Relaxed point defects in Au2Re3Se6 (C2/c)

Each is one defect in a periodic cell, named by the atoms that it adds and removes. Nearby atoms may have rearranged, and its site needn't be the most stable one. Unless it was free, the lattice is the bulk crystal's, which may come from another functional.

One interstitial H atom (Au16HRe24Se48, charge +1), loosely relaxed in r2SCAN:
89
Lattice="0 10.1244 0 -0.1941 0 -12.3523 -17.3902 0 -0.4254" pbc="T T T"
Se -16.241 1.577 -12.72
Se -10.303 3.484 -12.537
Se -1.588 8.556 -12.363
Re -14.729 3.573 -12.33
Re -6.017 8.684 -12.188
Se -16.677 5.22 -11.925
Se -13.167 5.542 -11.939
Se -4.452 0.522 -11.793
Se -7.956 0.214 -11.743
Re -13.977 1.178 -11.603
Re -5.299 6.282 -11.431
Au -15.911 7.48 -11.444
Au -7.317 2.515 -11.227
Re -12.42 3.256 -11.152
Re -3.722 8.358 -10.994
H -17.192 0.752 -10.945
Se -11.713 0.939 -10.504
Se -3.049 6.038 -10.315
Se -15.069 9.368 -10.151
Se -14.589 2.907 -9.886
Se -6.455 4.411 -9.941
Au -17.508 9.743 -9.755
Se -5.905 8.03 -9.738
Au -8.844 4.64 -9.487
Au -8.83 10.089 -9.488
Au -0.186 5.074 -9.251
Se -11.772 7.97 -9.231
Se -3.083 2.984 -9.072
Se -11.227 4.369 -9.02
Se -2.535 9.507 -8.89
Se -14.63 5.976 -8.639
Se -5.931 0.974 -8.482
Re -13.958 8.31 -7.989
Re -5.265 3.302 -7.817
Au -10.36 2.475 -7.746
Au -1.493 7.683 -7.625
Re -12.386 6.243 -7.522
Re -3.679 1.239 -7.372
Se -9.72 0.179 -7.235
Se -13.23 0.483 -7.202
Se -1.035 5.327 -6.995
Se -4.544 5.596 -7.016
Re -11.668 8.649 -6.784
Re -2.971 3.641 -6.616
Se -16.11 8.529 -6.639
Se -7.394 3.499 -6.452
Se -10.19 6.642 -6.323
Se -1.475 1.64 -6.182
Re -14.615 6.525 -6.18
Re -5.905 1.495 -6.018
Se -13.054 4.568 -5.756
Se -16.545 4.87 -5.761
Se -4.33 9.663 -5.623
Se -7.838 9.95 -5.566
Re -13.895 8.931 -5.44
Re -5.194 3.899 -5.264
Au -15.936 2.565 -5.235
Re -12.326 6.861 -4.972
Au -7.211 7.652 -5.045
Re -3.612 1.831 -4.819
Se -11.651 9.191 -4.324
Se -2.948 4.157 -4.148
Se -15.053 0.686 -3.937
Se -6.372 5.755 -3.758
Se -14.511 7.201 -3.729
Se -5.792 2.156 -3.566
Au -17.432 5.115 -3.516
Au -8.727 0.057 -3.317
Au -8.76 5.49 -3.291
Au -0.057 0.461 -3.092
Se -11.722 2.131 -3.058
Se -2.992 7.206 -2.884
Se -11.155 5.741 -2.842
Se -2.452 0.7 -2.691
Se -14.584 4.094 -2.448
Se -5.853 9.199 -2.304
Re -13.879 1.776 -1.798
Re -5.175 6.879 -1.635
Au -10.274 7.64 -1.573
Au -1.62 2.592 -1.389
Re -12.324 3.863 -1.349
Re -3.601 8.953 -1.192
Se -9.628 9.944 -1.074
Se -13.123 9.62 -1.02
Se -0.959 4.879 -0.857
Se -4.453 4.591 -0.835
Re -11.577 1.463 -0.614
Re -2.882 6.549 -0.433
Se -7.306 6.672 -0.269

One interstitial H atom (Au16HRe24Se48, charge -1), loosely relaxed in r2SCAN:
89
Lattice="0 10.1244 0 -0.1941 0 -12.3523 -17.3902 0 -0.4254" pbc="T T T"
Se -16.109 1.75 -12.603
Se -10.134 3.425 -12.522
Re -14.535 3.708 -12.175
Re -6.056 8.627 -12.235
Se -4.443 0.435 -11.874
Se -12.837 5.593 -11.861
Se -16.541 5.403 -11.846
Se -7.95 0.157 -11.729
Re -13.888 1.263 -11.494
Re -5.366 6.214 -11.511
Au -7.347 2.472 -11.273
Au -15.841 7.644 -11.181
Re -12.221 3.273 -11.074
H -15.125 5.096 -11.074
Re -3.744 8.252 -11.098
Se -3.092 5.922 -10.453
Se -11.614 0.922 -10.449
Se -6.453 4.35 -9.996
Se -15.099 9.6 -9.964
Se -5.902 7.956 -9.791
Se -14.359 2.981 -9.745
Au -17.508 5.16 -9.628
Au -8.844 10.041 -9.477
Au -8.793 4.689 -9.436
Au -0.146 9.717 -9.276
Se -3.081 2.892 -9.131
Se -11.778 8.015 -9.147
Se -2.543 9.393 -8.963
Se -11.147 4.406 -8.915
Se -5.946 0.892 -8.551
Se -14.625 6.05 -8.558
Re -5.27 3.215 -7.889
Re -13.95 8.376 -7.887
Au -10.318 2.488 -7.657
Au -1.704 7.524 -7.633
Re -3.698 1.147 -7.443
Re -12.385 6.286 -7.444
Se -9.718 0.169 -7.215
Se -13.203 0.532 -7.074
Se -4.548 5.506 -7.089
Se -1.062 5.251 -6.996
Re -2.986 3.546 -6.675
Re -11.658 8.681 -6.697
Se -7.412 3.42 -6.53
Se -16.081 8.584 -6.53
Se -10.182 6.669 -6.259
Se -1.501 1.541 -6.243
Re -5.923 1.416 -6.087
Re -14.61 6.567 -6.1
Se -13.06 4.598 -5.693
Se -16.559 4.892 -5.744
Se -4.365 9.574 -5.704
Se -7.847 9.909 -5.573
Re -5.212 3.816 -5.34
Re -13.879 8.964 -5.335
Au -15.894 2.621 -5.126
Au -7.238 7.594 -5.126
Re -3.636 1.735 -4.89
Re -12.315 6.884 -4.897
Se -2.982 4.068 -4.216
Se -11.626 9.205 -4.233
Se -6.4 5.687 -3.857
Se -15.041 0.739 -3.816
Se -5.812 2.084 -3.636
Se -14.499 7.22 -3.647
Au -8.758 5.416 -3.354
Au -8.698 0.032 -3.303
Au -0.255 5.026 -3.182
Au -0.053 0.446 -3.061
Se -11.672 2.134 -2.999
Se -3.143 7.115 -3.01
Se -2.483 0.554 -2.797
Se -11.105 5.741 -2.804
Se -14.466 4.205 -2.302
Se -5.939 9.163 -2.348
Re -13.825 1.867 -1.679
Re -5.299 6.824 -1.709
Au -1.858 2.565 -1.592
Au -10.213 7.616 -1.52
Re -12.182 3.88 -1.278
Re -3.668 8.857 -1.29
Se -9.609 9.929 -1.057
Se -4.622 4.519 -0.934
Se -1.092 4.762 -0.936
Se -13.142 9.678 -0.91
Re -11.506 1.464 -0.558
Re -3 6.431 -0.575
Se -7.405 6.648 -0.289
Se -1.449 8.407 -0.158

One interstitial H atom (Au16HRe24Se48, atomic moments summing to 0.8 μB), loosely relaxed in r2SCAN:
89
Lattice="0 10.1244 0 -0.1941 0 -12.3523 -17.3902 0 -0.4254" pbc="T T T"
Se -16.158 1.697 -12.69
Se -10.205 3.433 -12.517
Re -14.641 3.655 -12.262
Re -6.052 8.625 -12.186
Se -16.62 5.303 -11.885
Se -12.806 5.622 -11.884
Se -4.459 0.447 -11.81
H -14.393 5.62 -11.76
Se -7.957 0.167 -11.714
Re -13.948 1.241 -11.545
Re -5.346 6.22 -11.447
Au -15.885 7.55 -11.269
Au -7.335 2.476 -11.233
Re -12.321 3.263 -11.101
Re -3.748 8.274 -11.023
Se -11.69 0.928 -10.467
Se -3.077 5.948 -10.372
Se -15.124 9.516 -10.044
Se -6.459 4.355 -9.94
Se -14.496 2.977 -9.828
Se -5.916 7.963 -9.738
Au -17.435 5.07 -9.62
Au -8.817 10.051 -9.452
Au -8.824 4.647 -9.437
Au -0.151 9.692 -9.274
Se -11.773 8.005 -9.181
Se -3.091 2.895 -9.08
Se -11.192 4.375 -8.942
Se -2.546 9.399 -8.893
Se -14.632 6.032 -8.602
Se -5.954 0.902 -8.495
Re -13.956 8.359 -7.933
Re -5.274 3.224 -7.831
Au -10.332 2.473 -7.677
Au -1.701 7.514 -7.589
Re -12.391 6.274 -7.478
Re -3.703 1.151 -7.387
Se -9.716 0.166 -7.205
Se -13.214 0.518 -7.13
Se -1.047 5.232 -7.012
Se -4.543 5.512 -7.031
Re -11.666 8.671 -6.731
Re -2.983 3.549 -6.627
Se -16.09 8.575 -6.58
Se -7.41 3.432 -6.468
Se -10.192 6.658 -6.286
Se -1.503 1.54 -6.193
Re -14.619 6.56 -6.141
Re -5.926 1.424 -6.031
Se -16.567 4.89 -5.763
Se -13.071 4.592 -5.725
Se -4.37 9.582 -5.645
Se -7.85 9.903 -5.55
Re -13.891 8.957 -5.382
Re -5.207 3.821 -5.282
Au -15.907 2.613 -5.173
Au -7.224 7.595 -5.074
Re -12.329 6.879 -4.932
Re -3.636 1.741 -4.836
Se -11.643 9.203 -4.27
Se -2.965 4.069 -4.166
Se -15.056 0.728 -3.872
Se -6.378 5.695 -3.794
Se -14.516 7.219 -3.69
Se -5.812 2.088 -3.579
Au -8.718 0.02 -3.289
Au -8.75 5.443 -3.325
Au -0.22 5.051 -3.176
Au -0.058 0.432 -3.061
Se -11.688 2.133 -3.022
Se -3.093 7.133 -2.93
Se -11.119 5.736 -2.836
Se -2.48 0.564 -2.74
Se -14.509 4.18 -2.378
Se -5.918 9.151 -2.3
Re -13.854 1.853 -1.736
Re -5.257 6.822 -1.648
Au -1.79 2.527 -1.488
Au -10.236 7.621 -1.55
Re -12.237 3.881 -1.318
Re -3.653 8.873 -1.219
Se -13.167 9.67 -0.962
Se -9.629 9.928 -1.044
Se -4.562 4.524 -0.859
Se -1.087 4.778 -0.944
Re -11.552 1.468 -0.578
Re -2.962 6.461 -0.488
Se -7.374 6.633 -0.25
Se -1.441 8.449 -0.064
